Relaxed structures: Mo(110) on LiF(110) (rock salt structure)

The metal film is strained to fit the substrate, and the learned potential PET-MAD placed it. DFT then relaxed the substrate's upper half and the film's two nearest planes, with the rest of the film rigid.

The substrate's slab alone (42 F and 42 Li atoms), relaxed in r2SCAN+rVV10:
84
Lattice="2.8095 7.9465 0 -8.4285 3.9732 0 0 0 27.0669" pbc="T T F"
F -2.813 1.988 5.5
F -0.003 1.988 5.5
F -5.622 5.961 5.5
F -2.813 5.961 5.5
F -0.003 5.961 5.5
F -5.622 9.934 5.5
F -2.813 9.934 5.5
Li -5.62 3.967 5.62
Li -2.81 3.967 5.62
Li -0.001 3.967 5.62
Li -5.62 7.94 5.62
Li -2.81 7.94 5.62
Li -0.001 7.94 5.62
Li -5.62 11.913 5.62
Li -1.409 1.984 6.802
Li -7.028 5.957 6.802
Li -4.218 5.957 6.802
Li -1.409 5.957 6.802
Li 1.401 5.958 6.802
Li -4.218 9.931 6.802
Li -1.409 9.931 6.802
F -7.026 3.974 6.854
F -4.217 3.974 6.854
F -1.407 3.974 6.854
F 1.402 3.974 6.854
F -4.217 7.948 6.854
F -1.407 7.948 6.854
F 1.402 7.948 6.854
Li 0 0 8.313
F -2.809 1.987 8.313
F 0 1.987 8.313
Li -5.619 3.973 8.313
Li -2.809 3.973 8.313
Li 0 3.973 8.313
F -5.619 5.96 8.313
F -2.809 5.96 8.313
F 0 5.96 8.313
Li -5.619 7.946 8.313
Li -2.809 7.947 8.313
Li 0 7.946 8.313
F -5.619 9.933 8.313
F -2.809 9.933 8.313
Li -4.216 1.987 9.657
Li -1.407 1.987 9.657
F -7.025 3.973 9.681
F -4.216 3.973 9.681
F -1.406 3.973 9.681
F 1.403 3.973 9.681
Li -7.026 5.96 9.657
Li -4.216 5.96 9.657
Li -1.407 5.96 9.657
Li 1.403 5.96 9.657
F -4.216 7.947 9.681
F -1.406 7.946 9.681
F 1.403 7.946 9.681
Li -4.216 9.933 9.657
F -2.812 1.986 11.12
F -0.003 1.986 11.12
F -5.622 5.96 11.12
F -2.812 5.96 11.12
F -0.003 5.96 11.12
F -5.622 9.933 11.12
F -2.812 9.933 11.12
Li -5.622 3.973 11.184
Li -2.812 3.973 11.184
Li -0.003 3.973 11.184
Li -5.622 7.946 11.184
Li -2.812 7.946 11.184
Li -0.003 7.946 11.184
Li 2.807 7.946 11.184
Li -1.408 1.986 12.353
Li -7.027 5.959 12.353
Li -4.217 5.959 12.353
Li -1.408 5.959 12.353
Li 1.402 5.959 12.353
Li -4.217 9.932 12.353
Li -1.408 9.932 12.353
F -7.027 3.973 12.469
F -4.218 3.973 12.469
F -1.408 3.973 12.469
F 1.401 3.973 12.469
F -4.218 7.946 12.469
F -1.408 7.946 12.469
F 1.401 7.946 12.469

The strained film alone (44 Mo atoms), relaxed in r2SCAN+rVV10:
44
Lattice="2.8095 7.9465 0 -8.4285 3.9732 0 0 0 27.0669" pbc="T T F"
Mo 0.102 2.016 14.847
Mo -4.24 2.377 14.847
Mo -1.941 3.822 14.847
Mo -6.283 4.183 14.847
Mo 0.357 5.267 14.847
Mo -3.985 5.628 14.847
Mo -1.686 7.073 14.847
Mo -6.028 7.434 14.847
Mo 0.613 8.518 14.847
Mo -3.729 8.879 14.847
Mo -5.772 10.685 14.847
Mo -0.024 0.391 16.98
Mo -2.067 2.197 16.98
Mo 0.232 3.642 16.98
Mo -4.11 4.003 16.98
Mo -1.812 5.448 16.98
Mo -6.153 5.809 16.98
Mo 0.487 6.893 16.98
Mo -3.855 7.254 16.98
Mo -1.556 8.699 16.98
Mo -5.898 9.06 16.98
Mo -3.599 10.505 16.98
Mo 0.104 2.017 19.211
Mo -4.239 2.378 19.211
Mo -1.94 3.823 19.211
Mo -6.282 4.184 19.211
Mo 0.359 5.268 19.211
Mo -3.983 5.629 19.211
Mo -1.684 7.073 19.211
Mo -6.026 7.435 19.211
Mo 0.614 8.518 19.211
Mo -3.728 8.88 19.211
Mo -5.771 10.686 19.211
Mo -0.024 0.391 21.433
Mo -2.067 2.197 21.433
Mo 0.231 3.642 21.433
Mo -4.111 4.003 21.433
Mo -1.812 5.448 21.433
Mo -6.154 5.809 21.433
Mo 0.487 6.893 21.433
Mo -3.855 7.254 21.433
Mo -1.557 8.699 21.433
Mo -5.899 9.06 21.433
Mo -3.6 10.505 21.433
